Relaxed point defects in Sn7GeO16 (Immm)

Each is one defect in a periodic cell, named by the atoms that it adds and removes. Nearby atoms may have rearranged, and its site needn't be the most stable one. Unless it was free, the lattice is the bulk crystal's, which may come from another functional.

Ga in place of one Sn atom (GaGe5O80Sn34, charge +1), loosely relaxed in r2SCAN:
120
Lattice="-10.0071 -3.3416 6.3163 -10.0071 -3.3416 -6.3163 3.3357 -10.0247 6.3163" pbc="T T T"
O -9.94 -4.617 -4.667
O -7.885 -2.993 -3.26
O -11.296 -6.66 -3.154
O -8.701 -6.718 -3.154
O -6.638 -7.989 -1.598
Sn -9.997 -6.674 -1.575
O -13.342 -5.374 -1.614
O -6.717 -5.369 -1.634
Sn -6.547 -3.342 -1.559
O -10.017 -8.771 -1.466
O -9.921 -4.56 -1.51
O -3.364 -2.088 -1.467
O -11.97 -10.033 -0.014
Ge -10.007 -10.02 -0.01
O -8.025 -10.005 -0.01
O -5.258 -10.048 0
Sn -19.94 -6.689 0.009
Sn -13.335 -6.67 -0.015
O -8.695 -6.68 -0.012
Sn -6.679 -6.671 -0.01
O -4.641 -6.724 -0.004
O -15.354 -6.598 0.029
O -11.31 -6.642 -0.025
O -5.262 -3.374 0.028
Ge -9.967 -3.336 -0.015
O -7.998 -3.338 -0.034
Ge -3.307 -3.321 0.009
O -17.916 -6.718 0.073
O -9.996 -11.269 1.445
O -3.347 -8.977 1.45
O -10.008 -8.765 1.442
O -9.985 -4.588 1.437
Sn -9.989 -13.354 1.536
Sn -13.337 -10.006 1.546
O -16.685 -8.814 1.455
Ga -16.5 -6.948 1.467
Sn -10.012 -6.681 1.546
O -3.31 -4.599 1.457
O -3.331 -2.08 1.456
O -13.346 -12.048 1.596
O -6.729 -12.036 1.589
Sn -6.676 -10.001 1.564
O -13.311 -7.972 1.574
O -6.67 -7.972 1.589
Sn -3.342 -6.677 1.559
O -13.332 -5.371 1.591
O -6.656 -5.382 1.598
Sn -6.67 -3.346 1.571
Sn 0.011 -3.333 1.563
O -3.94 -11.931 2.18
O -11.305 -13.362 3.127
O -8.739 -13.356 3.147
Sn -16.666 -10.058 3.093
O -1.324 -10.094 3.147
Sn -10.012 -10.017 3.095
O -15.382 -6.816 3.088
O -11.302 -6.665 3.141
O -8.717 -6.687 3.137
O -4.626 -6.728 3.133
O -2.051 -6.74 3.132
Sn -10 -3.345 3.101
Sn -3.339 -3.336 3.099
Sn -13.341 -13.376 3.156
Sn -6.73 -13.299 3.197
Sn -3.369 -10.083 3.193
O -14.63 -9.985 3.157
O -12.048 -9.994 3.153
O -7.975 -10.021 3.172
O -5.402 -9.949 3.194
Sn -13.348 -6.675 3.19
Sn -6.676 -6.678 3.21
Sn 0.001 -6.683 3.207
O -7.955 -3.325 3.18
O -5.385 -3.321 3.189
Sn -16.681 -13.378 4.748
Sn -10.03 -13.367 4.748
O -13.347 -12.029 4.744
O -10.034 -11.328 4.713
Sn -13.337 -9.95 4.738
O -10.036 -8.725 4.719
O -3.332 -8.73 4.724
Sn -10.006 -6.68 4.749
O -9.982 -4.64 4.712
O -3.334 -4.643 4.702
O -3.282 -11.341 4.796
Sn -6.695 -9.999 4.77
Sn 0.013 -10.029 4.757
Sn -3.335 -6.683 4.751
Sn -6.677 -3.332 4.8
O -13.355 -14.57 4.857
O -6.673 -12.091 4.857
O -13.314 -7.91 4.868
O -6.69 -7.927 4.86
O 0.01 -7.941 4.851
O -6.646 -5.429 4.859
Ge -13.359 -13.185 6.131
O -11.442 -13.4 6.318
O -8.647 -13.373 6.295
O -12.053 -10.106 6.323
O 1.351 -10.05 6.308
Sn -10.018 -10.025 6.315
O -7.998 -10.029 6.323
O -5.359 -10.025 6.31
Sn -3.33 -10.003 6.334
O -1.301 -10.005 6.312
O -8.641 -6.685 6.313
Ge -6.677 -6.692 6.31
O -4.703 -6.686 6.308
O -11.368 -6.65 6.32
O -6.657 -12.119 7.76
O -6.665 -7.957 7.761
Sn -10.002 -13.366 7.87
O -10.022 -11.335 7.913
O -3.331 -11.331 7.9
Sn -6.67 -10.035 7.868
O -10.039 -8.726 7.913
O -8.715 -13.356 9.479
O -7.962 -10.033 9.457
O -5.374 -10.025 9.458
O -6.637 -12.07 11.036

Ga in place of one Sn atom (GaGe12O192Sn83, charge -1), relaxed in r2SCAN:
288
Lattice="-10.0071 -10.0247 -6.3163 10.0071 -10.0247 -6.3163 6.6714 -6.6831 12.6326" pbc="T T T"
O -0.038 -18.742 -11.03
O 2.066 -20.049 -9.553
Sn 3.336 -16.753 -9.555
Sn -3.334 -16.706 -9.532
O -1.295 -16.696 -9.462
O 1.288 -16.703 -9.464
Sn 0.045 -20.051 -9.43
Sn 3.335 -20.049 -7.952
O 3.337 -18.008 -7.919
Sn 0.001 -16.712 -7.875
O -3.335 -15.407 -7.92
O 3.336 -15.418 -7.937
Sn -3.336 -13.364 -7.878
Sn 3.335 -13.379 -7.88
O 0.003 -18.796 -7.775
O 0.002 -14.622 -7.773
Ge 0.012 -20.05 -6.325
O 1.971 -20.049 -6.344
O 4.699 -20.05 -6.344
Sn -3.334 -16.705 -6.317
O -1.311 -16.709 -6.315
O 1.311 -16.704 -6.315
Sn 3.335 -16.706 -6.327
O 5.359 -16.705 -6.316
O -4.696 -13.372 -6.317
O -1.961 -13.377 -6.319
Ge -0.002 -13.369 -6.317
O 1.965 -13.37 -6.317
O 4.705 -13.37 -6.318
Ge 6.672 -13.368 -6.317
Ge -6.672 -13.334 -6.297
Sn -9.964 -10.025 -6.305
Sn -3.377 -10.024 -6.306
O 1.306 -10.025 -6.312
Sn 3.336 -10.029 -6.315
O 5.366 -10.024 -6.312
O -7.961 -10.025 -6.248
O -5.38 -10.027 -6.249
O 0.005 -18.797 -4.864
O 6.666 -18.795 -4.865
O 0.004 -14.622 -4.858
O 6.667 -14.621 -4.859
O -6.672 -12.089 -4.872
O 0.001 -12.116 -4.861
O 6.67 -12.115 -4.862
O -6.67 -7.962 -4.873
O 0.001 -7.934 -4.862
O 6.671 -7.933 -4.863
Sn 3.335 -20.049 -4.787
Sn 0.001 -16.709 -4.757
Sn 6.669 -16.708 -4.76
Sn -3.335 -13.363 -4.756
Sn 3.335 -13.367 -4.757
Ga -6.67 -10.023 -4.766
Sn -0.025 -10.025 -4.759
Sn 6.698 -10.024 -4.76
O 3.334 -22.092 -4.722
O 3.335 -18.006 -4.721
O -3.33 -15.409 -4.713
O 3.335 -15.407 -4.717
O -3.295 -11.332 -4.715
O 3.335 -11.326 -4.713
O 9.968 -11.333 -4.713
O -3.298 -8.717 -4.714
O 3.336 -8.723 -4.716
O 5.377 -23.39 -3.171
Sn 0.004 -20.049 -3.216
O 2.045 -20.048 -3.162
O 4.624 -20.047 -3.162
Sn 6.667 -20.049 -3.219
O -1.29 -16.711 -3.163
O 1.292 -16.709 -3.164
O 5.377 -16.708 -3.169
O 7.962 -16.711 -3.169
Sn -0.001 -13.366 -3.212
Sn 6.671 -13.366 -3.214
Sn -6.672 -13.32 -3.238
O -5.401 -10.027 -3.237
O -1.31 -10.026 -3.164
O 1.286 -10.025 -3.174
O 5.386 -10.024 -3.175
O 7.982 -10.025 -3.164
Sn 0 -6.682 -3.214
Sn -3.334 -16.706 -3.101
Sn 3.334 -16.71 -3.107
O -4.623 -13.372 -3.147
O -2.04 -13.379 -3.145
O 2.042 -13.367 -3.147
O 4.627 -13.367 -3.147
O 8.709 -13.379 -3.144
Sn -3.379 -10.026 -3.115
Sn 3.336 -10.021 -3.105
O -4.623 -6.679 -3.148
O -2.039 -6.672 -3.146
O 2.044 -6.681 -3.147
O 4.629 -6.681 -3.148
Sn 6.671 -23.393 -1.561
O 6.666 -21.348 -1.608
Sn 3.335 -20.049 -1.57
O 0.002 -18.75 -1.602
O 6.668 -18.749 -1.605
Sn 6.669 -16.709 -1.56
O 0.004 -14.668 -1.599
O 6.666 -14.668 -1.601
Sn -3.337 -13.363 -1.559
Sn 3.334 -13.365 -1.558
Sn 10.008 -13.365 -1.559
O -6.673 -12.066 -1.602
O 0.002 -12.068 -1.6
O 6.669 -12.067 -1.601
Sn -0.011 -10.024 -1.567
Sn 6.683 -10.023 -1.567
O 0 -7.982 -1.602
O 6.672 -7.981 -1.603
Sn -3.337 -6.687 -1.56
Sn 3.337 -6.672 -1.555
O 0 -5.382 -1.603
Sn 0 -3.339 -1.559
O 3.332 -22.135 -1.462
O 3.333 -17.96 -1.457
Sn 0.001 -16.708 -1.549
O -3.33 -15.455 -1.452
O 3.333 -15.455 -1.457
O 10.004 -15.458 -1.453
O -3.339 -11.28 -1.459
O 3.336 -11.276 -1.458
O 10.008 -11.28 -1.458
O -3.338 -8.772 -1.459
O 3.336 -8.767 -1.458
O -3.338 -4.596 -1.457
O 3.335 -4.588 -1.445
Ge 3.338 -23.389 -0.004
O 5.296 -23.38 -0.004
O 8.032 -23.384 -0.002
Sn 6.669 -20.052 -0.003
Sn 0.001 -20.048 0.002
O 2.024 -20.048 -0.007
O 4.645 -20.047 -0.008
O 8.693 -20.048 -0.002
Ge -3.332 -16.707 0.004
O -1.366 -16.709 0.013
O 1.368 -16.708 0.012
Ge 3.332 -16.707 0.002
O 5.299 -16.707 0.001
O 8.039 -16.71 0.002
Ge 10.006 -16.712 0.001
O -4.647 -13.372 0
O -2.023 -13.366 0
Sn -0.001 -13.368 0.004
O 2.023 -13.365 0
O 4.647 -13.366 0
Sn 6.671 -13.366 -0.001
O 8.694 -13.368 0.001
O 11.318 -13.373 0
Ge -3.348 -10.025 -0.01
O -1.375 -10.026 0
O 1.367 -10.024 -0.005
Ge 3.336 -10.02 -0.003
O 5.305 -10.024 -0.005
O 8.047 -10.025 0
O -2.024 -6.684 0
Sn 0 -6.681 0
O 2.023 -6.686 0.001
O 4.65 -6.685 0.001
O -1.376 -3.352 -0.001
O 1.36 -3.347 0
O 3.332 -22.135 1.452
O 10.009 -22.14 1.457
O 3.333 -17.96 1.457
O 10.007 -17.967 1.456
O -3.331 -15.454 1.459
O 3.334 -15.453 1.457
O 10.005 -15.458 1.458
O -3.342 -11.278 1.45
O 3.337 -11.274 1.454
O 10.012 -11.279 1.453
O 3.336 -8.765 1.453
O 3.334 -4.593 1.459
Sn 6.671 -23.395 1.559
O 6.666 -21.349 1.599
Sn 10.007 -20.063 1.556
Sn 3.334 -20.048 1.553
O 0.001 -18.751 1.605
O 6.668 -18.75 1.6
Sn 0 -16.708 1.59
Sn 6.669 -16.71 1.564
O 0.002 -14.666 1.607
O 6.67 -14.667 1.602
O 13.341 -14.667 1.598
Sn -3.336 -13.366 1.556
Sn 3.335 -13.364 1.558
Sn 10.008 -13.368 1.556
O 0.001 -12.066 1.604
O 6.673 -12.065 1.602
Sn -0.002 -10.025 1.557
Sn 6.674 -10.023 1.556
O -0.003 -7.984 1.602
O 6.674 -7.983 1.602
Sn 3.336 -6.669 1.559
O -0.004 -5.385 1.605
Sn -0.001 -3.34 1.562
O 2.044 -20.052 3.143
O 4.628 -20.049 3.143
O 8.712 -20.044 3.145
O 11.3 -20.044 3.145
Sn -3.325 -16.707 3.111
Sn 3.325 -16.706 3.109
Sn 10.007 -16.715 3.105
O -2.044 -13.361 3.145
O 2.044 -13.36 3.146
O 4.63 -13.363 3.145
O 8.715 -13.366 3.146
O 11.299 -13.368 3.146
Sn 3.336 -10.017 3.101
O 2.042 -6.69 3.148
O 4.631 -6.688 3.148
Sn 6.67 -20.052 3.212
O -1.285 -16.707 3.199
O 1.286 -16.709 3.198
O 5.373 -16.707 3.168
O 7.961 -16.709 3.173
O 12.053 -16.708 3.173
Sn 0 -13.368 3.222
Sn 6.672 -13.367 3.213
Sn 13.343 -13.365 3.207
O -1.296 -10.027 3.167
O 1.292 -10.025 3.167
O 5.381 -10.022 3.166
O 7.967 -10.024 3.166
Sn -0.001 -6.686 3.215
O 1.287 -3.346 3.17
O 3.334 -18.008 4.715
O 10.007 -18.015 4.717
O -3.333 -15.406 4.716
O 3.335 -15.405 4.715
O 10.006 -15.41 4.715
O 3.34 -11.32 4.709
O 10.009 -11.325 4.713
O 3.338 -8.717 4.714
O 3.335 -4.632 4.697
Sn 0.001 -16.708 4.834
Sn 6.661 -16.71 4.764
Sn 13.354 -16.708 4.763
Sn 3.336 -13.366 4.756
Sn 10.008 -13.368 4.755
Sn -0.001 -10.035 4.758
Sn 6.674 -10.023 4.757
Sn 3.337 -6.67 4.755
O -0.001 -18.798 4.861
O 6.671 -18.799 4.86
O 13.342 -18.798 4.86
O 0.002 -14.618 4.862
O 6.673 -14.618 4.86
O 13.341 -14.617 4.857
O 0.001 -12.12 4.87
O 6.676 -12.111 4.858
O -0.002 -7.942 4.861
O 6.676 -7.936 4.863
O 5.341 -16.707 6.31
O 14.674 -16.707 6.31
Ge 0.001 -13.398 6.335
O 1.976 -13.36 6.314
O 4.712 -13.355 6.313
Ge 6.67 -13.365 6.316
O 8.637 -13.365 6.315
O 11.378 -13.365 6.315
O 1.313 -10.021 6.314
Sn 3.336 -10.022 6.313
O 5.362 -10.022 6.314
O 7.985 -10.024 6.315
O 1.966 -6.681 6.318
O 4.708 -6.679 6.317
Sn 3.336 -3.343 6.305
O 6.676 -12.11 7.771
O 6.674 -7.936 7.774
Sn 3.337 -13.368 7.876
Sn 10.008 -13.365 7.877
O 3.339 -11.323 7.915
O 10.007 -11.325 7.919
Sn 6.673 -10.023 7.874
O 3.337 -8.724 7.918
Sn 3.338 -6.683 7.88
Sn 3.336 -10.027 9.529
O 5.378 -10.024 9.463
O 7.964 -10.027 9.462
Sn 10.008 -10.023 9.538
O 4.634 -6.681 9.484
O 6.672 -7.984 11.032

Al in place of one Ge atom (AlGe4O80Sn35, charge +1), loosely relaxed in r2SCAN:
120
Lattice="-10.0071 -3.3416 6.3163 -10.0071 -3.3416 -6.3163 3.3357 -10.0247 6.3163" pbc="T T T"
O -10.002 -4.623 -4.715
O -8.742 -6.68 -3.153
O -7.958 -3.365 -3.162
O -11.304 -6.687 -3.144
Sn -9.986 -3.342 -3.102
O -6.722 -7.963 -1.634
Sn -10.02 -6.677 -1.553
O -13.332 -5.401 -1.611
O -6.676 -5.38 -1.601
Sn -6.662 -3.338 -1.561
O -10.004 -4.596 -1.456
O -10.001 -8.776 -1.429
O -3.339 -2.071 -1.445
O -12.007 -10.054 0.023
Ge -10.098 -10.024 0.008
O -7.907 -10.011 -0.015
O -17.979 -6.674 -0.011
O -15.351 -6.71 0.018
Sn -13.336 -6.697 0.009
O -11.318 -6.688 0.01
O -8.709 -6.7 0.005
Sn -6.698 -6.687 -0.011
O -4.678 -6.646 0.026
O -8.033 -3.352 -0.002
O -5.291 -3.364 -0.002
Ge -9.988 -3.347 0.004
Ge -3.334 -3.324 0.016
O -16.696 -8.769 1.444
O -3.302 -4.62 1.441
O -9.969 -11.264 1.456
O -10.007 -8.789 1.466
O -3.267 -8.805 1.475
O -9.981 -4.592 1.47
O -3.35 -2.086 1.476
Sn -10.011 -13.367 1.566
O -13.363 -12.104 1.633
O -6.606 -12.02 1.58
Sn -13.39 -10.053 1.579
O -13.318 -8.002 1.627
O -6.639 -8.015 1.583
Sn -3.328 -6.75 1.566
Sn -16.68 -6.684 1.561
Sn -10.01 -6.675 1.567
O -13.326 -5.373 1.597
O -6.713 -5.416 1.604
Sn -6.66 -3.384 1.552
Sn -0.02 -3.336 1.558
Sn -6.841 -10.015 1.68
O -8.695 -13.345 3.132
Sn -16.721 -9.998 3.088
Sn -10.083 -10.039 3.133
Sn -3.335 -10.027 3.094
O -4.637 -6.69 3.143
Sn -3.331 -3.382 3.102
Sn -13.346 -13.496 3.19
O -11.306 -13.301 3.177
O -12.121 -10.138 3.219
O -14.677 -10.016 3.182
O -5.414 -10.015 3.153
O -1.269 -10.037 3.176
O -15.379 -6.7 3.151
O -11.3 -6.67 3.15
O -8.714 -6.727 3.152
Sn -6.672 -6.692 3.22
O -2.048 -6.676 3.169
Sn -0.016 -6.67 3.217
Sn -13.343 -6.647 3.207
O -5.366 -3.409 3.153
O -7.939 -3.314 3.168
O -8.041 -10.014 3.256
Sn -16.681 -13.328 4.675
O -10.003 -11.34 4.727
O -3.344 -11.322 4.709
O -10.09 -8.724 4.723
O -3.347 -8.73 4.715
O -3.328 -4.659 4.731
O -9.992 -4.626 4.705
Sn -9.951 -13.387 4.76
Sn -6.664 -10.029 4.784
Sn 0.011 -10.016 4.768
Sn -13.427 -9.91 4.778
Sn -10.014 -6.677 4.756
Sn -3.362 -6.692 4.758
Sn -6.64 -3.349 4.76
O -13.19 -14.656 4.855
O -6.655 -12.111 4.855
O -13.326 -7.892 4.858
O -6.675 -7.945 4.864
O 0.023 -7.919 4.883
O -6.677 -5.439 4.861
O -13.718 -12.206 4.983
O -14.826 -12.888 5.78
O -11.281 -13.354 6.317
O -8.591 -13.368 6.325
O -12.074 -10.116 6.27
Sn -10.034 -10.033 6.316
O -8.003 -10.018 6.309
O -5.353 -10.027 6.321
Sn -3.33 -10.025 6.311
O -1.306 -9.998 6.324
O 1.324 -10.007 6.328
O -8.652 -6.688 6.316
Ge -6.69 -6.686 6.314
O -4.721 -6.698 6.324
O -11.383 -6.644 6.316
Sn -9.995 -3.341 6.31
Al -13.086 -13.503 6.404
O -13.365 -14.655 7.794
O -6.66 -12.107 7.766
Sn -6.69 -10.02 7.849
O -6.686 -7.934 7.772
Sn -9.957 -13.352 7.893
O -3.292 -11.369 7.879
O -10.011 -11.313 7.928
O -10.05 -8.723 7.908
Sn -6.64 -13.344 9.421
O -5.377 -10.063 9.408
O -7.981 -10.015 9.437
O -8.68 -13.329 9.507
O -6.599 -12.02 11.054

Al in place of one Ge atom (AlGe11O192Sn84, charge -1), relaxed in r2SCAN:
288
Lattice="-10.0071 -10.0247 -6.3163 10.0071 -10.0247 -6.3163 6.6714 -6.6831 12.6326" pbc="T T T"
O -0.011 -18.756 -11.024
Sn 3.336 -16.708 -9.561
O 2.04 -20.068 -9.477
Sn -3.331 -16.705 -9.531
O -1.293 -16.708 -9.47
O 1.286 -16.707 -9.459
Sn 3.335 -20.045 -7.878
O 3.335 -18.006 -7.924
Sn 0 -16.709 -7.878
O -3.335 -15.405 -7.918
O 3.336 -15.409 -7.924
Sn -3.335 -13.363 -7.877
Sn 3.336 -13.371 -7.878
O -0.004 -18.8 -7.769
O -0.002 -14.619 -7.768
O 1.964 -20.051 -6.315
O 4.706 -20.049 -6.316
Sn -3.335 -16.706 -6.317
O -1.312 -16.709 -6.317
O 1.311 -16.708 -6.317
Sn 3.336 -16.707 -6.328
O 5.36 -16.707 -6.318
O -4.704 -13.364 -6.315
O -1.965 -13.369 -6.314
Ge 0 -13.367 -6.315
O 1.965 -13.366 -6.313
O 4.707 -13.365 -6.313
Ge 6.672 -13.366 -6.316
Ge -6.671 -13.346 -6.316
Sn -10.003 -10.022 -6.315
O -7.986 -10.041 -6.316
O -5.356 -10.04 -6.316
O -1.312 -10.026 -6.315
O 1.312 -10.026 -6.314
Sn 3.336 -10.024 -6.316
O 5.359 -10.026 -6.315
O 7.983 -10.025 -6.315
O -0.001 -18.798 -4.86
O 6.669 -18.794 -4.863
O 0 -14.62 -4.857
O 6.671 -14.619 -4.859
O -6.671 -12.099 -4.858
O 0 -12.113 -4.857
O 6.671 -12.112 -4.859
O -6.672 -7.943 -4.851
O 0.011 -7.938 -4.857
O 6.662 -7.937 -4.858
Sn 3.336 -20.049 -4.758
Sn 0.001 -16.708 -4.761
Sn 6.671 -16.708 -4.762
Sn -3.336 -13.364 -4.754
Sn 3.335 -13.366 -4.755
Sn -6.671 -9.985 -4.758
Sn -0.002 -10.024 -4.758
Sn 6.673 -10.023 -4.758
O 3.335 -22.091 -4.715
O 3.335 -18.007 -4.719
O -3.334 -15.406 -4.714
O 3.335 -15.407 -4.718
O -3.327 -11.327 -4.713
O 3.336 -11.324 -4.712
O 9.998 -11.329 -4.713
O -3.325 -8.731 -4.708
O 3.336 -8.722 -4.713
O 5.379 -23.391 -3.162
O 4.628 -20.046 -3.151
Sn 6.674 -20.048 -3.214
O -1.292 -16.709 -3.171
O 1.293 -16.708 -3.17
O 5.378 -16.705 -3.172
O 7.963 -16.707 -3.172
Sn -6.671 -13.352 -3.216
Sn 0 -13.366 -3.208
Sn 6.671 -13.366 -3.213
O -5.376 -10.044 -3.161
O -1.291 -10.029 -3.166
O 1.293 -10.026 -3.168
O 5.378 -10.026 -3.168
O 7.963 -10.028 -3.166
O -2.042 -6.684 -3.154
Sn -0.003 -6.682 -3.213
Sn 3.34 -23.392 -3.103
O 2.043 -20.048 -3.149
Sn 3.336 -16.708 -3.108
O -4.627 -13.367 -3.144
O -2.042 -13.369 -3.145
O 2.043 -13.366 -3.146
O 4.628 -13.366 -3.146
O 8.713 -13.37 -3.145
Sn -3.337 -10.026 -3.102
Sn 3.336 -10.022 -3.102
Sn 10.009 -10.03 -3.101
O -4.621 -6.684 -3.143
O 2.043 -6.681 -3.145
O 4.63 -6.681 -3.146
O 6.662 -21.344 -1.608
Sn 3.338 -20.05 -1.559
O 0.001 -18.75 -1.604
O 6.664 -18.747 -1.603
Sn 0.001 -16.708 -1.561
Sn 6.672 -16.711 -1.563
O 0.001 -14.667 -1.599
O 6.671 -14.668 -1.602
Sn -3.334 -13.366 -1.554
Sn 3.335 -13.366 -1.555
Sn 10.007 -13.375 -1.556
O -6.672 -12.065 -1.596
O 0.002 -12.067 -1.597
O 6.671 -12.066 -1.601
Sn 0 -10.025 -1.559
Sn 6.672 -10.024 -1.56
O 0.002 -7.983 -1.601
O 6.671 -7.983 -1.601
Sn -3.335 -6.683 -1.562
Sn 3.337 -6.674 -1.558
O 0.001 -5.381 -1.601
Sn 0.001 -3.339 -1.56
Sn 6.685 -23.391 -1.548
O 3.326 -22.136 -1.459
O 3.336 -17.961 -1.459
O -3.335 -15.455 -1.457
O 3.336 -15.454 -1.46
O 10.007 -15.464 -1.455
O -3.332 -11.28 -1.453
O 3.338 -11.276 -1.456
O 10.002 -11.285 -1.452
O -3.332 -8.773 -1.454
O 3.338 -8.767 -1.456
O -3.333 -4.594 -1.453
O 3.336 -4.585 -1.454
Ge 3.339 -23.39 0
O 5.283 -23.39 0
O 8.017 -23.39 0
Sn 6.677 -20.053 0
O 2.025 -20.048 -0.002
O 4.649 -20.049 -0.002
O 8.693 -20.034 0
O -1.371 -16.709 -0.003
O 1.372 -16.708 -0.004
Ge 3.337 -16.707 -0.002
O 5.302 -16.705 -0.003
O 8.04 -16.711 -0.001
Ge 10.007 -16.729 -0.001
O -4.648 -13.368 0.002
O -2.024 -13.367 0.002
Sn 0 -13.367 0.012
O 2.026 -13.366 0.001
O 4.649 -13.366 0.001
Sn 6.671 -13.369 0.001
O 8.694 -13.372 0.001
O 11.319 -13.371 0.001
Ge -3.335 -10.025 0
O -1.369 -10.025 0
O 1.372 -10.023 -0.002
Ge 3.336 -10.021 0
O 5.303 -10.023 -0.001
O 8.041 -10.027 0.001
Ge 10.007 -10.029 0
O -2.023 -6.682 -0.002
Sn 0 -6.681 0.001
O 2.025 -6.678 -0.001
O 4.649 -6.678 0
O -1.37 -3.345 0.003
O 1.369 -3.34 0.002
Sn 6.685 -23.392 1.548
O 3.326 -22.135 1.457
O 10.008 -22.131 1.465
O 3.339 -17.962 1.451
O 10.008 -17.976 1.457
O -3.338 -15.455 1.453
O 3.339 -15.455 1.451
O 10.007 -15.464 1.454
O -3.339 -11.276 1.453
O 3.341 -11.274 1.453
O 10.006 -11.283 1.456
O 3.341 -8.765 1.452
O 3.336 -4.586 1.455
O 6.662 -21.345 1.607
Sn 10.008 -20.089 1.559
Sn 3.338 -20.049 1.556
O 0 -18.747 1.595
O 6.664 -18.748 1.602
Sn 0 -16.703 1.561
Sn 6.672 -16.711 1.56
O 0.001 -14.665 1.607
O 6.671 -14.669 1.602
O 13.342 -14.668 1.602
Sn -3.336 -13.366 1.562
Sn 3.337 -13.365 1.562
Sn 10.007 -13.376 1.558
O 0.002 -12.068 1.607
O 6.672 -12.067 1.602
Sn 0.001 -10.029 1.562
Sn 6.672 -10.025 1.561
O 0.002 -7.984 1.596
O 6.673 -7.983 1.601
Sn 3.336 -6.674 1.557
O 0.001 -5.385 1.607
Sn 0.001 -3.343 1.563
O 2.044 -20.048 3.146
O 4.628 -20.048 3.148
Sn 3.334 -16.708 3.101
Sn 10.007 -16.723 3.099
O -2.049 -13.365 3.143
O 2.05 -13.366 3.142
O 8.714 -13.368 3.146
O 11.301 -13.368 3.146
Sn 3.335 -10.02 3.101
Sn 10.008 -10.027 3.103
O 2.044 -6.681 3.145
O 4.63 -6.679 3.145
Sn 0.001 -20.034 3.217
Sn 6.673 -20.049 3.215
O 8.712 -20.031 3.155
O 11.304 -20.033 3.155
O -1.296 -16.724 3.161
O 1.296 -16.726 3.16
O 5.379 -16.709 3.168
O 7.964 -16.71 3.17
O 12.05 -16.709 3.17
Sn 0.001 -13.367 3.245
O 4.629 -13.366 3.153
Sn 6.668 -13.369 3.215
O -1.295 -10.007 3.161
O 1.297 -10.008 3.161
O 5.381 -10.021 3.166
O 7.965 -10.024 3.168
Sn 0 -6.698 3.216
Sn 6.672 -6.683 3.213
O 1.292 -3.344 3.172
O 3.343 -18.009 4.714
O 10.007 -18.01 4.721
O -3.346 -15.413 4.71
O 3.346 -15.413 4.709
O 10.007 -15.411 4.711
O 3.348 -11.318 4.707
O 10.007 -11.328 4.714
O 3.345 -8.72 4.713
O 3.336 -4.64 4.71
Sn 0 -16.668 4.758
Sn 6.67 -16.708 4.76
Sn 13.345 -16.708 4.759
Sn 3.323 -13.366 4.768
Sn 10.008 -13.371 4.755
Sn 0.001 -10.064 4.758
Sn 6.67 -10.027 4.759
Sn 3.336 -6.682 4.754
O 0 -18.781 4.86
O 6.668 -18.795 4.865
O 13.346 -18.795 4.864
O 0 -14.626 4.851
O 6.682 -14.622 4.86
O 13.333 -14.621 4.859
O 0.001 -12.107 4.852
O 6.682 -12.112 4.858
O 0 -7.951 4.858
O 6.672 -7.937 4.859
Sn 3.331 -16.704 6.316
Al 0 -13.365 6.316
O 1.992 -13.367 6.316
O 4.725 -13.368 6.316
Ge 6.669 -13.367 6.317
O 8.638 -13.366 6.317
O 11.377 -13.366 6.317
O 1.316 -10.009 6.316
Sn 3.332 -10.028 6.315
O 5.36 -10.024 6.315
O 7.984 -10.024 6.315
Sn 10.008 -10.026 6.316
O 1.967 -6.685 6.315
O 4.706 -6.68 6.314
Ge 6.671 -6.683 6.316
Sn 3.336 -3.344 6.316
O 6.681 -12.111 7.773
O 6.668 -7.938 7.769
Sn 3.323 -13.366 7.864
Sn 10.008 -13.362 7.879
O 3.347 -11.319 7.923
O 10.008 -11.321 7.922
Sn 6.67 -10.025 7.874
O 3.344 -8.723 7.918
Sn 3.336 -6.686 7.877
Sn 6.673 -6.684 9.419
Sn 3.335 -10.024 9.531
O 5.38 -10.024 9.466
O 7.964 -10.023 9.463
O 4.628 -6.684 9.484
O 6.664 -7.985 11.031
